Relaxed surfaces of Ba3Fe3N5 (P-1)

Miller indices refer to the conventional cell with roughly a = 5.9 Å, b = 7.9 Å, c = 8.7 Å, alpha = 104.3°, beta = 103.8°, gamma = 104.3°. A slab's termination, or an adsorbate's site, needn't be the most stable one. Unless it was free, the lattice is the bulk crystal's, which may come from another functional.

A (100) slab with H added as an adsorbate (Ba24Fe24HN40, net moment 2.7 μB), relaxed in RPBE with the first 50 atoms held:
89
Lattice="8.0147 0 0 3.5825 17.2709 0 0 0 24.9772" pbc="T T F"
Ba 3.094 7.381 6.729
Ba 8.893 16.017 6.729
Ba 0.518 1.04 6.798
Ba 6.317 9.676 6.798
Ba 6.385 4.112 6.991
Ba 4.169 12.748 6.991
N 6.038 6.823 7.056
Fe 7.835 6.973 7.083
N 3.822 15.458 7.056
Fe 5.619 15.608 7.083
N 5.396 1.379 7.168
N 8.81 5.527 7.155
N 8.648 8.521 7.239
N 3.18 10.014 7.168
N 6.594 14.162 7.155
N 6.432 17.156 7.239
N 2.37 2.769 7.808
N 8.168 11.405 7.808
Fe 3.66 1.419 7.89
Fe 9.458 10.054 7.89
Fe 1.467 4.248 8.208
Fe 7.266 12.883 8.208
Fe 5.793 7.027 8.91
Fe 3.577 15.662 8.91
Fe 5.892 1.311 8.991
Fe 3.676 9.946 8.991
N 4.774 8.464 9.267
N 10.572 17.1 9.267
N 6.743 2.856 9.369
N 4.526 11.492 9.369
N 4.117 1.359 9.7
N 9.915 9.994 9.7
Ba 4.138 4.187 9.789
Ba 9.937 12.822 9.789
N 1.309 4.575 9.981
Ba 8.932 7.333 9.993
N 7.107 13.21 9.981
Ba 6.716 15.969 9.993
Fe 7.448 4.283 10.239
N 6.384 5.817 10.23
Fe 5.232 12.919 10.239
N 4.168 14.452 10.23
Ba 1.02 1.712 10.437
Ba 6.819 10.348 10.437
Ba 4.746 7.623 12.04
Ba 10.545 16.258 12.04
N 7.397 3.518 12.247
Fe 6.333 5.052 12.238
N 5.181 12.154 12.247
Fe 4.117 13.687 12.238
Ba 2.625 10.599 12.437
N 4.46 4.768 12.495
N 10.251 13.384 12.522
Ba 4.838 2.009 12.562
Ba 1.636 5.146 12.699
Ba 7.424 13.804 12.713
N 9.661 7.974 12.756
N 7.409 16.659 12.894
N 7.04 6.48 13.108
N 4.831 15.159 13.119
Fe 5.656 16.712 13.122
N 1.028 0.888 13.227
N 6.773 9.509 13.189
Fe 7.888 8.034 13.477
Fe 8 2.328 13.573
Fe 5.773 10.949 13.552
Fe 4.307 5.099 14.278
Fe 10.126 13.659 14.301
Fe 2.104 7.94 14.57
N 3.398 6.58 14.673
N 9.174 15.053 14.731
Fe 7.922 16.475 14.776
N 2.921 9.502 15.163
N 5.215 0.786 15.259
N 5.003 3.767 15.251
N 8.389 7.985 15.301
Fe 3.753 11.051 15.338
Fe 5.986 2.34 15.444
N 7.772 2.529 15.427
N 5.552 11.169 15.39
Ba 7.397 5.233 15.485
N 2.783 12.498 15.464
Ba 5.278 13.893 15.585
Ba 11.191 16.887 15.61
Ba 5.25 8.328 15.659
Ba 2.681 1.865 15.776
Ba 8.507 10.615 15.761
N 6.265 16.439 16.111
H 6.729 16.387 17.045
